Relaxed surfaces of CuGeZnO4 (Imma)

Miller indices refer to the conventional cell with roughly a = 5.7 Å, b = 5.7 Å, c = 9.0 Å. A slab's termination, or an adsorbate's site, needn't be the most stable one. Unless it was free, the lattice is the bulk crystal's, which may come from another functional.

A (001) slab with OH added as an adsorbate (4 Cu, 4 Ge, 1 H, 17 O and 4 Zn atoms, net moment 3 μB), relaxed in RPBE with the first 17 atoms held:
30
Lattice="5.8015 0 0 0 5.872 0 0 0 23.2905" pbc="T T F"
O 1.531 4.3 5.727
O 4.27 4.3 5.727
Ge 0 4.301 6.463
Zn 2.901 4.3 7.073
O 0 2.828 7.791
O 0 5.774 7.791
Cu 1.436 1.365 8.009
Cu 4.366 1.365 8.009
O 2.901 0.032 8.419
O 2.901 2.697 8.419
Zn 0 4.301 9.241
O 1.623 4.301 10.345
O 4.179 4.301 10.345
O 1.623 1.365 10.445
O 4.179 1.365 10.445
Ge 2.901 2.833 10.395
Ge 2.901 5.769 10.395
Zn 0.012 1.267 11.695
O 2.891 3.004 12.385
O 2.842 5.624 12.391
Cu 1.457 4.284 12.643
Cu 4.383 4.344 12.734
O 0.109 5.529 12.838
O 0.057 2.954 12.914
Zn 2.809 1.389 13.818
O 4.519 1.064 14.591
Ge 5.722 2.31 14.757
O 1.543 1.864 15.148
O 4.958 3.7 15.593
H 5.575 4.432 15.758

A (001) slab with OH added as an adsorbate (4 Cu, 4 Ge, 1 H, 17 O and 4 Zn atoms, net moment 3 μB), relaxed in RPBE with the first 17 atoms held:
30
Lattice="5.8015 0 0 0 5.872 0 0 0 23.2905" pbc="T T F"
O 1.531 4.3 5.727
O 4.27 4.3 5.727
Ge 0 4.301 6.463
Zn 2.901 4.3 7.073
O 0 2.828 7.791
O 0 5.774 7.791
Cu 1.436 1.365 8.009
Cu 4.366 1.365 8.009
O 2.901 0.032 8.419
O 2.901 2.697 8.419
Zn 0 4.301 9.241
O 1.623 4.301 10.345
O 4.179 4.301 10.345
O 1.623 1.365 10.445
O 4.179 1.365 10.445
Ge 2.901 2.833 10.395
Ge 2.901 5.769 10.395
Zn 0.012 1.269 11.698
O 2.894 3 12.381
O 2.845 5.615 12.384
Cu 1.455 4.278 12.653
Cu 4.391 4.334 12.732
O 0.107 5.528 12.836
O 0.056 2.948 12.951
Zn 2.819 1.349 13.763
O 4.517 1.027 14.579
Ge 5.748 2.246 14.779
O 1.592 1.854 15.119
O 5.148 3.659 15.711
H 4.309 3.423 16.145

A (001) slab (4 Cu, 4 Ge, 16 O and 4 Zn atoms, net moment 4 μB), relaxed in RPBE with the first 17 atoms held:
28
Lattice="5.8015 0 0 0 5.872 0 0 0 23.2905" pbc="T T F"
O 1.531 4.3 5.727
O 4.27 4.3 5.727
Ge 0 4.301 6.463
Zn 2.901 4.3 7.073
O 0 2.828 7.791
O 0 5.774 7.791
Cu 1.436 1.365 8.009
Cu 4.366 1.365 8.009
O 2.901 0.032 8.419
O 2.901 2.697 8.419
Zn 0 4.301 9.241
O 1.623 4.301 10.345
O 4.179 4.301 10.345
O 1.623 1.365 10.445
O 4.179 1.365 10.445
Ge 2.901 2.833 10.395
Ge 2.901 5.769 10.395
Zn 0 1.362 11.55
O 2.901 2.967 12.372
O 2.901 5.633 12.37
Cu 1.436 4.298 12.782
Cu 4.366 4.297 12.78
O 5.8 2.834 13
O 5.8 5.761 13
Zn 2.9 1.359 13.718
Ge 5.801 1.36 14.327
O 1.531 1.359 15.062
O 4.27 1.359 15.064
